Relaxed structures from a DFT study of interstitial O at the coincidence interface of NiAl(110) with Si-terminated 3C-SiC(111)

They can include metastable forms and reference structures, such as a clean host or a free molecule. Learned potentials proposed many of the starting structures, and made any amorphous part.

A periodic cell (Al64Ni64O), relaxed in r2SCAN:
129
Lattice="11.455 0 0 0 11.455 0 0 0 11.455" pbc="T T T"
Al 1.564 1.415 1.309
Al 9.891 1.412 1.308
Al 4.305 1.414 1.383
Al 7.15 1.414 1.384
Al 1.432 4.308 1.38
Al 4.292 4.275 1.39
Al 7.163 4.276 1.389
Al 10.023 4.308 1.378
Al 1.433 7.141 1.393
Al 4.299 7.141 1.387
Al 7.156 7.141 1.388
Al 10.022 7.141 1.393
Al 1.432 9.972 1.379
Al 4.292 10.006 1.389
Al 7.162 10.007 1.39
Al 10.022 9.974 1.379
O 0 1.413 2.142
Ni 2.87 2.84 2.834
Ni 5.728 2.846 2.818
Ni 8.588 2.839 2.834
Ni 2.882 5.717 2.822
Ni 5.728 5.71 2.814
Ni 8.573 5.717 2.823
Ni 2.883 8.563 2.823
Ni 5.727 8.572 2.815
Ni 8.572 8.565 2.823
Ni 2.868 11.443 2.834
Ni 5.726 11.437 2.818
Ni 8.584 11.444 2.834
Ni -0.001 5.738 2.852
Ni -0.001 8.546 2.853
Ni 0 3.141 2.979
Ni 0.003 11.14 2.977
Al 1.463 1.416 4.301
Al 4.303 1.414 4.257
Al 7.152 1.414 4.257
Al 9.991 1.413 4.301
Al 1.481 4.327 4.31
Al 4.306 4.28 4.255
Al 7.149 4.28 4.255
Al 9.975 4.327 4.311
Al 1.45 7.141 4.275
Al 4.308 7.141 4.255
Al 7.147 7.141 4.254
Al 10.005 7.141 4.275
Al 1.481 9.954 4.31
Al 4.306 10.002 4.255
Al 7.149 10.003 4.255
Al 9.974 9.957 4.309
Ni -0.001 2.841 5.693
Ni 5.728 2.845 5.692
Ni 2.899 2.855 5.71
Ni 8.557 2.855 5.71
Ni 0.001 5.734 5.723
Ni 2.898 5.722 5.705
Ni 5.727 5.706 5.686
Ni 8.557 5.723 5.706
Ni 0 8.549 5.722
Ni 2.898 8.559 5.705
Ni 5.727 8.576 5.686
Ni 8.557 8.561 5.705
Ni 0.001 11.441 5.692
Ni 2.897 11.428 5.708
Ni 5.727 11.438 5.692
Ni 8.557 11.428 5.71
Al 1.445 1.413 7.116
Al 4.305 1.414 7.128
Al 7.15 1.413 7.129
Al 10.009 1.414 7.116
Al 1.444 4.286 7.116
Al 4.311 4.279 7.13
Al 7.145 4.279 7.13
Al 10.011 4.286 7.116
Al 1.452 7.141 7.124
Al 4.317 7.141 7.128
Al 7.138 7.141 7.128
Al 10.003 7.141 7.123
Al 1.444 9.997 7.116
Al 4.31 10.004 7.129
Al 7.144 10.004 7.129
Al 10.011 9.996 7.115
Ni 2.874 2.848 8.549
Ni 8.581 2.848 8.55
Ni -0.001 2.856 8.5
Ni 0 5.726 8.534
Ni 2.883 5.715 8.545
Ni 8.572 5.715 8.546
Ni -0.001 8.557 8.533
Ni 2.882 8.568 8.545
Ni 8.572 8.567 8.545
Ni 0 11.425 8.5
Ni 2.874 11.434 8.549
Ni 8.581 11.434 8.549
Ni 5.728 2.838 8.566
Ni 5.727 5.708 8.564
Ni 5.728 8.575 8.564
Ni 5.727 11.444 8.566
Al 1.443 4.305 9.947
Al 10.012 4.305 9.947
Al 1.442 9.978 9.947
Al 10.011 9.977 9.947
Al 1.422 1.413 9.955
Al 4.286 1.413 9.994
Al 7.169 1.414 9.994
Al 10.032 1.413 9.956
Al 4.3 4.282 9.983
Al 7.155 4.282 9.983
Al 1.443 7.141 9.97
Al 4.303 7.141 9.986
Al 7.151 7.141 9.986
Al 10.012 7.141 9.97
Al 4.3 10.001 9.983
Al 7.155 10 9.983
Ni -0.001 2.93 11.271
Ni 11.453 11.352 11.271
Ni 5.728 2.847 11.412
Ni 2.843 2.883 11.394
Ni 8.612 2.882 11.395
Ni 0.001 5.731 11.386
Ni 2.87 5.721 11.41
Ni 5.728 5.706 11.419
Ni 8.584 5.723 11.41
Ni 0 8.551 11.386
Ni 2.869 8.56 11.409
Ni 5.727 8.577 11.419
Ni 8.585 8.56 11.41
Ni 2.842 11.4 11.395
Ni 5.727 11.434 11.412
Ni 8.611 11.399 11.394

A periodic cell (Al60C56Ni60OSi56), relaxed in r2SCAN with the first 48 atoms held:
233
Lattice="0 8.0993 0 -14.3177 0 0 -0.8607 0.5559 22.5271" pbc="T T T"
Ni -14.124 4.299 0.047
Ni -2.781 4.528 0.047
Al -9.763 6.338 0.011
Al -7.002 6.496 0.005
Ni -11.021 0.296 0.065
Ni -5.818 0.423 0.099
Ni -11.247 4.211 0.06
Ni -5.642 4.622 0.052
Ni -8.423 0.362 0.175
Si -0.983 2.911 19.941
Si -4.018 3.498 19.939
Si -2.995 0.574 19.981
Si -6.059 1.154 20.046
Si -12.248 2.318 19.992
Si -7.07 4.089 19.998
Si -10.185 4.643 19.998
Si -13.252 5.197 19.985
Si -1.98 5.768 19.963
Si -5.034 6.35 19.972
Si -8.126 6.944 19.963
Si -11.228 7.547 19.997
Si -14.271 8.115 19.969
Si -9.154 1.729 20.083
C -5.705 2.917 20.533
C -12.92 6.954 20.512
C -13.958 1.771 20.632
C -2.678 2.324 20.575
C -11.867 4.051 20.627
C -14.94 4.632 20.563
C -3.672 5.217 20.558
C -6.752 5.821 20.614
C -9.829 6.373 20.64
C -1.64 7.537 20.566
C -7.776 0.564 20.729
C -10.888 1.192 20.685
C -8.787 3.513 20.653
C -4.682 8.102 20.661
Ni -14.864 0.825 22.399
Ni -3.714 1.017 22.411
Al -13.605 2.851 22.443
Al -10.721 2.905 22.385
Al -2.242 3.004 22.447
Ni -9.293 4.966 22.406
Al -13.447 6.874 22.447
Al -7.948 3.015 22.503
Al -5.167 3.062 22.468
Al -2.092 6.977 22.46
Al -5.022 7.127 22.519
Al -1.283 0.362 1.834
Al -12.688 0.312 1.9
Al -4.18 0.407 1.94
Ni -14.182 2.35 1.919
Ni -5.645 2.435 1.937
Ni -2.78 2.415 1.883
Ni -14.107 6.407 1.863
Ni -11.24 6.378 1.928
Ni -2.696 6.453 1.933
Ni -11.268 2.312 1.969
Ni -8.464 2.367 1.974
Al -12.703 4.358 1.978
Al -9.836 4.369 1.984
Al -7.044 4.425 1.989
Al -4.179 4.446 1.989
Al -1.282 4.405 1.959
Ni -8.418 6.438 2.025
Ni -5.596 6.488 2.022
Al -9.841 0.327 2.087
Al -7.035 0.381 2.105
Ni -14.168 0.346 3.86
Ni -2.703 0.321 3.893
Al -1.309 2.354 3.945
Al -1.247 6.416 3.939
Ni -5.568 0.321 4.015
Ni -11.316 0.35 4
Al -12.74 2.349 3.968
Al -9.86 2.361 4.034
Al -7.003 2.373 4.042
Al -4.155 2.366 3.988
Ni -14.156 4.367 3.979
Ni -11.295 4.36 3.987
Ni -8.441 4.385 4.004
Ni -5.59 4.409 3.987
Ni -2.711 4.402 3.981
Al -12.722 6.404 3.972
Al -9.882 6.396 4.038
Al -4.132 6.42 3.987
Ni -8.438 0.334 4.1
Al -7.018 6.407 4.053
Al -1.273 0.322 5.913
Al -12.766 0.324 5.968
Al -9.894 0.32 6.041
Al -4.113 0.317 5.97
Ni -11.322 2.345 6.023
Ni -14.185 2.366 5.977
Ni -2.718 2.357 6.044
Al -12.731 4.38 6.009
Al -9.869 4.372 6.04
Al -7.009 4.353 6.044
Al -4.161 4.351 5.987
Al -1.269 4.369 5.971
Ni -14.162 6.388 6.01
Ni -5.564 6.385 6.03
Ni -2.687 6.368 5.988
Al -6.975 0.318 6.055
Ni -8.427 2.318 6.081
Ni -5.553 2.318 6.08
Ni -11.321 6.409 6.065
Ni -8.449 6.412 6.076
Ni -2.678 0.212 7.927
Ni -14.209 0.368 7.943
Ni -2.714 4.377 7.941
Ni -8.424 0.308 8.026
Ni -5.492 0.259 8.026
Ni -11.343 0.355 8.006
Al -1.323 2.336 8.032
Al -12.795 2.351 8.014
Ni -14.195 4.362 8.025
Al -4.106 6.348 8.009
Al -1.235 6.374 8.037
Al -9.892 2.336 8.066
Al -6.969 2.309 8.127
Al -4.094 2.291 8.129
Ni -11.319 4.345 8.054
Ni -8.437 4.336 8.094
Ni -5.549 4.326 8.061
Al -12.747 6.393 8.073
Al -9.89 6.386 8.097
Al -6.983 6.363 8.06
Al -12.725 0.304 9.962
Al -9.867 0.298 10.037
Al -6.961 0.268 10.045
Al -1.402 0.342 9.954
Ni -11.46 2.312 10.037
Ni -14.304 2.44 10.043
Al -12.703 4.317 10.027
Al -4.122 4.305 10.007
Al -1.383 4.292 9.998
Ni -2.642 6.284 10.029
Ni -5.459 6.351 10.02
Al -4.085 8.34 10.034
Ni -8.538 2.239 10.086
Al -9.875 4.369 10.05
Al -6.999 4.356 10.055
Ni -14.111 6.111 10.134
Ni -8.37 6.462 10.069
Ni -5.523 2.194 10.226
Ni -11.29 6.5 10.183
Ni -2.76 2.264 10.866
O -14.233 8.007 10.972
Si -12.189 2.303 12.326
Si -2.062 5.797 12.328
Si -5.132 6.342 12.329
Si -6.086 1.171 12.418
Si -9.137 1.74 12.368
Si -0.948 2.874 12.386
Si -13.302 5.235 12.415
Si -8.167 6.893 12.377
Si -11.208 7.446 12.413
Si -3.029 0.557 12.494
Si -4.102 3.445 12.489
Si -7.152 4.037 12.493
Si -10.208 4.638 12.483
Si -14.268 8.073 12.654
C -7.792 0.559 13.036
C -10.849 1.128 13.019
C -0.681 4.629 13.026
C -3.743 5.209 13.031
C -4.738 8.079 13.043
C -13.908 1.732 13.06
C -2.683 2.316 13.063
C -5.78 2.885 13.12
C -8.846 3.459 13.108
C -11.924 4.049 13.051
C -6.794 5.784 13.089
C -9.845 6.357 13.123
C -12.91 6.931 13.133
C -1.665 7.507 13.087
Si -7.799 0.569 14.943
Si -10.859 1.146 14.934
Si -0.659 4.624 14.931
Si -3.728 5.203 14.933
Si -4.741 8.085 14.945
Si -13.925 1.744 14.963
Si -2.691 2.312 14.965
Si -5.771 2.883 14.998
Si -8.833 3.46 14.987
Si -11.902 4.043 14.954
Si -6.784 5.784 14.962
Si -9.839 6.361 14.987
Si -12.898 6.924 15.002
Si -1.677 7.503 14.978
C -12.561 0.583 15.581
C -1.322 1.159 15.56
C -4.391 1.727 15.576
C -7.467 2.303 15.611
C -10.536 2.885 15.592
C -13.603 3.48 15.569
C -2.353 4.056 15.551
C -5.416 4.633 15.582
C -8.478 5.206 15.602
C -11.537 5.777 15.604
C -14.616 6.359 15.578
C -3.375 6.939 15.569
C -6.434 7.525 15.581
C -9.496 8.109 15.591
Si -2.344 4.061 17.442
Si -12.567 0.584 17.472
Si -1.325 1.161 17.454
Si -4.391 1.732 17.475
Si -7.455 2.309 17.51
Si -10.524 2.889 17.495
Si -13.596 3.481 17.459
Si -5.407 4.634 17.467
Si -8.471 5.203 17.482
Si -11.541 5.779 17.488
Si -14.61 6.363 17.47
Si -3.364 6.944 17.462
Si -6.426 7.53 17.471
Si -9.497 8.114 17.483
C -3.022 0.586 18.083
C -6.089 1.152 18.127
C -12.234 2.323 18.104
C -0.981 2.904 18.057
C -4.034 3.482 18.052
C -7.106 4.061 18.102
C -10.169 4.631 18.11
C -13.24 5.207 18.083
C -1.993 5.797 18.064
C -5.062 6.381 18.084
C -8.13 6.958 18.092
C -11.19 7.534 18.104
C -14.274 8.122 18.072
C -9.157 1.741 18.161

A periodic cell (Al60C56Ni60OSi56), relaxed in r2SCAN with the first 48 atoms held:
233
Lattice="0 8.0993 0 -14.3177 0 0 -0.8607 0.5559 22.5271" pbc="T T T"
Ni -14.124 4.299 0.047
Ni -2.781 4.528 0.047
Al -9.763 6.338 0.011
Al -7.002 6.496 0.005
Ni -11.021 0.296 0.065
Ni -5.818 0.423 0.099
Ni -11.247 4.211 0.06
Ni -5.642 4.622 0.052
Ni -8.423 0.362 0.175
Si -0.983 2.911 19.941
Si -4.018 3.498 19.939
Si -2.995 0.574 19.981
Si -6.059 1.154 20.046
Si -12.248 2.318 19.992
Si -7.07 4.089 19.998
Si -10.185 4.643 19.998
Si -13.252 5.197 19.985
Si -1.98 5.768 19.963
Si -5.034 6.35 19.972
Si -8.126 6.944 19.963
Si -11.228 7.547 19.997
Si -14.271 8.115 19.969
Si -9.154 1.729 20.083
C -5.705 2.917 20.533
C -12.92 6.954 20.512
C -13.958 1.771 20.632
C -2.678 2.324 20.575
C -11.867 4.051 20.627
C -14.94 4.632 20.563
C -3.672 5.217 20.558
C -6.752 5.821 20.614
C -9.829 6.373 20.64
C -1.64 7.537 20.566
C -7.776 0.564 20.729
C -10.888 1.192 20.685
C -8.787 3.513 20.653
C -4.682 8.102 20.661
Ni -14.864 0.825 22.399
Ni -3.714 1.017 22.411
Al -13.605 2.851 22.443
Al -10.721 2.905 22.385
Al -2.242 3.004 22.447
Ni -9.293 4.966 22.406
Al -13.447 6.874 22.447
Al -7.948 3.015 22.503
Al -5.167 3.062 22.468
Al -2.092 6.977 22.46
Al -5.022 7.127 22.519
Al -1.28 0.406 1.837
Al -12.705 0.364 1.912
Al -4.19 0.456 1.934
Ni -14.186 2.405 1.933
Ni -5.654 2.487 1.93
Ni -2.782 2.459 1.883
Ni -11.253 6.431 1.931
Ni -14.108 6.452 1.86
Ni -2.702 6.502 1.938
Ni -11.288 2.361 1.972
Ni -8.486 2.425 1.959
Al -12.711 4.416 1.977
Al -9.853 4.425 1.986
Al -7.058 4.48 1.992
Al -4.19 4.502 1.991
Al -1.287 4.462 1.954
Ni -8.434 6.498 2.032
Ni -5.612 6.538 2.02
Al -9.861 0.393 2.085
Al -7.048 0.448 2.101
Ni -14.185 0.483 3.902
Ni -2.714 0.461 3.879
Al -1.315 2.482 3.94
Ni -5.584 0.442 4.007
Ni -11.339 0.48 4.016
Al -12.755 2.481 3.982
Al -9.886 2.493 4.034
Al -7.033 2.504 4.03
Al -4.19 2.495 3.974
Ni -14.18 4.501 3.971
Ni -11.321 4.498 3.992
Ni -8.474 4.525 4.003
Ni -5.608 4.548 4.002
Ni -2.721 4.511 3.974
Al -12.75 6.535 3.977
Al -9.913 6.527 4.04
Al -7.041 6.541 4.049
Al -4.136 6.55 3.987
Al -1.269 6.547 3.952
Ni -8.48 0.462 4.084
Al -1.311 0.517 5.948
Al -12.799 0.518 5.994
Al -7.022 0.519 6.015
Al -4.135 0.52 5.955
Ni -11.346 2.539 6.042
Ni -14.214 2.557 5.987
Ni -2.737 2.561 5.971
Al -12.761 4.577 6.009
Al -9.913 4.561 6.043
Al -7.057 4.553 6.023
Al -4.161 4.564 5.986
Al -1.306 4.575 5.987
Ni -14.2 6.587 6.028
Ni -5.576 6.589 6.023
Ni -2.712 6.583 6.018
Al -9.919 0.522 6.051
Ni -8.466 2.52 6.081
Ni -5.599 2.545 6.082
Ni -11.363 6.618 6.063
Ni -8.496 6.605 6.062
Ni -5.576 0.469 7.947
Ni -8.429 0.545 8.028
Ni -14.238 0.621 7.992
Ni -11.371 0.592 8.015
Ni -2.753 0.599 7.962
Al -12.815 2.599 8.028
Al -1.365 2.605 8.012
Ni -14.223 4.599 8.003
Ni -2.754 4.628 8.01
Ni -5.6 4.653 7.97
Al -7.034 6.615 8.027
Al -4.116 6.638 8.05
Al -9.908 2.579 8.103
Al -6.992 2.572 8.145
Al -4.188 2.604 8.052
Ni -11.367 4.6 8.079
Ni -8.484 4.589 8.074
Al -9.929 6.634 8.08
Al -12.806 6.654 8.095
Al -1.294 6.656 8.074
Al -12.791 0.605 10.02
Al -9.909 0.573 10.042
Al -7.03 0.555 10.047
Al -1.296 0.583 9.982
Al -4.373 0.687 9.964
Ni -14.358 2.645 10.04
Al -7.053 4.644 10.003
Al -4.263 4.628 10.011
Al -1.277 4.649 10.018
Al -12.802 4.663 10.023
Ni -5.554 6.626 10.012
Ni -8.416 6.691 10.036
Ni -11.498 2.574 10.053
Ni -2.809 2.78 10.063
Al -9.932 4.648 10.055
Ni -2.646 6.463 10.146
Ni -11.333 6.777 10.116
Ni -8.503 2.503 10.161
Ni -14.173 6.777 10.282
Ni -5.753 2.654 10.859
O -2.88 0.387 10.971
Si -12.171 2.262 12.337
Si -0.917 2.812 12.317
Si -5.096 6.302 12.32
Si -8.16 6.85 12.348
Si -9.115 1.694 12.401
Si -4.001 3.378 12.415
Si -2.028 5.746 12.393
Si -11.19 7.41 12.397
Si -14.242 7.958 12.429
Si -6.065 1.066 12.52
Si -7.128 3.959 12.493
Si -10.181 4.576 12.492
Si -13.261 5.184 12.453
Si -2.979 0.482 12.652
C -10.826 1.087 13.028
C -13.886 1.648 13.003
C -0.65 4.567 13.025
C -3.722 5.141 13.027
C -6.771 5.724 13.045
C -7.777 0.498 13.059
C -2.634 2.245 13.059
C -5.725 2.827 13.086
C -8.813 3.409 13.119
C -11.89 3.995 13.072
C -9.823 6.31 13.113
C -12.874 6.881 13.13
C -1.627 7.439 13.136
C -4.697 8.018 13.088
Si -10.844 1.109 14.937
Si -13.907 1.681 14.919
Si -0.633 4.579 14.93
Si -3.709 5.158 14.932
Si -6.769 5.738 14.945
Si -7.788 0.525 14.961
Si -2.657 2.278 14.963
Si -5.738 2.845 14.99
Si -8.811 3.422 14.999
Si -11.88 4.004 14.963
Si -9.825 6.324 14.978
Si -12.882 6.894 14.99
Si -1.628 7.454 15
Si -4.721 8.037 14.982
C -12.543 0.547 15.578
C -1.296 1.119 15.564
C -4.37 1.692 15.576
C -7.438 2.268 15.605
C -10.513 2.848 15.599
C -13.584 3.426 15.555
C -2.332 4.022 15.553
C -5.402 4.595 15.572
C -8.459 5.172 15.597
C -11.52 5.744 15.604
C -14.584 6.311 15.592
C -3.349 6.894 15.579
C -6.421 7.479 15.583
C -9.482 8.073 15.596
Si -2.331 4.04 17.442
Si -12.558 0.563 17.468
Si -1.309 1.14 17.452
Si -4.378 1.713 17.477
Si -7.44 2.288 17.511
Si -10.512 2.868 17.499
Si -13.585 3.452 17.451
Si -5.398 4.611 17.465
Si -8.461 5.183 17.48
Si -11.53 5.759 17.486
Si -14.592 6.336 17.475
Si -3.349 6.919 17.468
Si -6.418 7.503 17.475
Si -9.49 8.092 17.486
C -3.011 0.567 18.081
C -6.079 1.132 18.125
C -12.223 2.303 18.104
C -0.971 2.884 18.057
C -4.025 3.465 18.051
C -7.096 4.043 18.1
C -10.158 4.614 18.11
C -13.226 5.181 18.084
C -1.98 5.777 18.068
C -5.053 6.36 18.083
C -8.122 6.938 18.093
C -11.182 7.516 18.105
C -14.263 8.101 18.075
C -9.145 1.722 18.16

A periodic cell (Al60C56Ni60OSi56), relaxed in r2SCAN with the first 48 atoms held:
233
Lattice="0 8.0993 0 -14.3177 0 0 -0.8607 0.5559 22.5271" pbc="T T T"
Ni -14.124 4.299 0.047
Ni -2.781 4.528 0.047
Al -9.763 6.338 0.011
Al -7.002 6.496 0.005
Ni -11.021 0.296 0.065
Ni -5.818 0.423 0.099
Ni -11.247 4.211 0.06
Ni -5.642 4.622 0.052
Ni -8.423 0.362 0.175
Si -0.983 2.911 19.941
Si -4.018 3.498 19.939
Si -2.995 0.574 19.981
Si -6.059 1.154 20.046
Si -12.248 2.318 19.992
Si -7.07 4.089 19.998
Si -10.185 4.643 19.998
Si -13.252 5.197 19.985
Si -1.98 5.768 19.963
Si -5.034 6.35 19.972
Si -8.126 6.944 19.963
Si -11.228 7.547 19.997
Si -14.271 8.115 19.969
Si -9.154 1.729 20.083
C -5.705 2.917 20.533
C -12.92 6.954 20.512
C -13.958 1.771 20.632
C -2.678 2.324 20.575
C -11.867 4.051 20.627
C -14.94 4.632 20.563
C -3.672 5.217 20.558
C -6.752 5.821 20.614
C -9.829 6.373 20.64
C -1.64 7.537 20.566
C -7.776 0.564 20.729
C -10.888 1.192 20.685
C -8.787 3.513 20.653
C -4.682 8.102 20.661
Ni -14.864 0.825 22.399
Ni -3.714 1.017 22.411
Al -13.605 2.851 22.443
Al -10.721 2.905 22.385
Al -2.242 3.004 22.447
Ni -9.293 4.966 22.406
Al -13.447 6.874 22.447
Al -7.948 3.015 22.503
Al -5.167 3.062 22.468
Al -2.092 6.977 22.46
Al -5.022 7.127 22.519
Al -1.28 0.388 1.836
Al -12.695 0.344 1.905
Al -4.185 0.436 1.937
Ni -14.184 2.383 1.925
Ni -2.781 2.436 1.883
Ni -5.648 2.469 1.938
Ni -14.105 6.433 1.858
Ni -11.242 6.411 1.928
Ni -2.698 6.483 1.927
Ni -11.276 2.34 1.97
Ni -8.471 2.403 1.97
Al -12.704 4.392 1.972
Al -9.843 4.402 1.985
Al -1.286 4.437 1.952
Al -7.051 4.458 1.989
Al -4.18 4.478 1.987
Ni -8.425 6.473 2.03
Ni -5.606 6.516 2.022
Al -9.848 0.368 2.09
Al -7.041 0.421 2.107
Ni -14.173 0.432 3.88
Ni -2.708 0.396 3.889
Al -1.317 2.429 3.942
Al -1.249 6.496 3.93
Ni -11.324 0.429 4.011
Ni -5.572 0.395 4.015
Al -12.746 2.427 3.971
Al -9.871 2.439 4.035
Al -7.014 2.448 4.045
Al -4.16 2.441 3.986
Ni -14.165 4.445 3.956
Ni -11.309 4.442 3.985
Ni -8.45 4.467 4.004
Ni -5.596 4.485 3.986
Ni -2.714 4.479 3.975
Al -12.735 6.483 3.966
Al -9.896 6.474 4.037
Al -4.133 6.498 3.979
Ni -8.452 0.409 4.107
Al -7.024 6.488 4.054
Al -1.282 0.435 5.921
Al -12.789 0.437 5.975
Al -4.118 0.438 5.975
Ni -14.203 2.474 5.978
Ni -11.338 2.457 6.029
Ni -2.719 2.48 6.039
Al -12.75 4.494 5.997
Al -9.902 4.487 6.034
Al -7.019 4.474 6.043
Al -4.149 4.474 5.978
Al -1.277 4.484 5.952
Ni -14.178 6.499 6.008
Ni -5.555 6.499 6.013
Ni -2.682 6.497 5.978
Al -9.903 0.444 6.057
Al -6.981 0.45 6.058
Ni -8.448 2.442 6.088
Ni -5.551 2.459 6.075
Ni -11.349 6.535 6.052
Ni -8.472 6.52 6.06
Ni -2.67 0.376 7.941
Ni -2.691 4.523 7.935
Ni -14.228 0.51 7.977
Ni -11.39 0.498 7.998
Al -12.812 2.5 8.011
Ni -14.228 4.479 7.986
Ni -5.525 4.498 8.031
Al -4.079 6.502 7.995
Al -6.985 6.578 7.995
Ni -5.481 0.421 8.053
Ni -8.432 0.479 8.059
Al -4.103 2.449 8.131
Al -9.924 2.495 8.088
Al -6.983 2.474 8.112
Al -1.347 2.469 8.059
Ni -11.375 4.512 8.063
Ni -8.487 4.514 8.063
Al -1.238 6.521 8.055
Al -12.797 6.55 8.083
Al -9.932 6.557 8.072
Al -7.009 4.79 9.875
Al -4.035 0.39 10.022
Al -1.29 0.442 10.008
Al -12.812 0.5 10.002
Al -9.951 0.483 10.042
Ni -14.296 2.533 10.047
Ni -11.513 2.493 10.046
Al -4.061 4.45 10.003
Al -1.318 4.467 10.011
Al -12.815 4.557 10.011
Al -9.964 4.586 10.044
Ni -5.394 6.489 9.998
Ni -8.436 6.665 10.01
Al -6.943 0.415 10.051
Ni -8.641 2.387 10.146
Ni -2.604 6.42 10.073
Ni -11.369 6.696 10.127
Ni -5.398 2.333 10.311
Ni -14.158 6.609 10.314
Ni -2.698 2.356 10.843
O -7.134 3.533 11.049
Si -12.194 2.279 12.325
Si -2.053 5.777 12.348
Si -5.113 6.313 12.318
Si -8.177 6.858 12.346
Si -6.062 1.128 12.448
Si -9.154 1.701 12.415
Si -0.927 2.85 12.373
Si -13.284 5.219 12.436
Si -11.204 7.42 12.406
Si -14.261 7.983 12.417
Si -3.014 0.526 12.474
Si -4.094 3.413 12.492
Si -10.184 4.593 12.497
Si -7.142 3.935 12.664
C -7.786 0.522 13.036
C -10.856 1.1 13.032
C -13.906 1.67 13.001
C -0.668 4.605 13.024
C -3.737 5.177 13.032
C -2.669 2.285 13.053
C -11.909 4.018 13.055
C -6.794 5.721 13.051
C -9.837 6.326 13.119
C -12.891 6.908 13.127
C -1.659 7.482 13.072
C -4.723 8.044 13.05
C -5.748 2.834 13.19
C -8.845 3.411 13.167
Si -7.794 0.544 14.949
Si -10.863 1.121 14.942
Si -13.923 1.699 14.92
Si -0.652 4.603 14.927
Si -3.719 5.182 14.935
Si -4.724 8.059 14.95
Si -2.676 2.289 14.959
Si -5.744 2.847 15.046
Si -8.841 3.428 15.031
Si -11.898 4.021 14.955
Si -6.78 5.758 14.956
Si -9.837 6.339 14.982
Si -12.899 6.912 14.987
Si -1.658 7.487 14.958
C -2.346 4.035 15.549
C -12.56 0.562 15.579
C -1.312 1.137 15.552
C -4.37 1.696 15.595
C -7.458 2.276 15.63
C -10.54 2.859 15.611
C -13.601 3.445 15.55
C -5.41 4.614 15.59
C -8.474 5.185 15.607
C -11.536 5.759 15.6
C -14.609 6.339 15.573
C -3.36 6.917 15.567
C -6.427 7.498 15.573
C -9.492 8.088 15.592
Si -1.318 1.148 17.447
Si -13.596 3.463 17.448
Si -2.34 4.047 17.44
Si -12.568 0.571 17.469
Si -4.378 1.714 17.485
Si -7.452 2.292 17.523
Si -10.528 2.875 17.506
Si -5.403 4.624 17.473
Si -8.469 5.192 17.486
Si -11.541 5.768 17.484
Si -14.607 6.35 17.464
Si -3.354 6.931 17.46
Si -6.422 7.514 17.47
Si -9.496 8.101 17.485
C -3.013 0.572 18.086
C -6.083 1.138 18.129
C -12.236 2.311 18.106
C -0.979 2.891 18.055
C -4.03 3.47 18.054
C -7.103 4.051 18.105
C -10.168 4.621 18.111
C -13.238 5.192 18.078
C -1.988 5.785 18.064
C -5.057 6.372 18.084
C -8.127 6.948 18.093
C -11.189 7.524 18.104
C -14.271 8.109 18.072
C -9.156 1.729 18.166
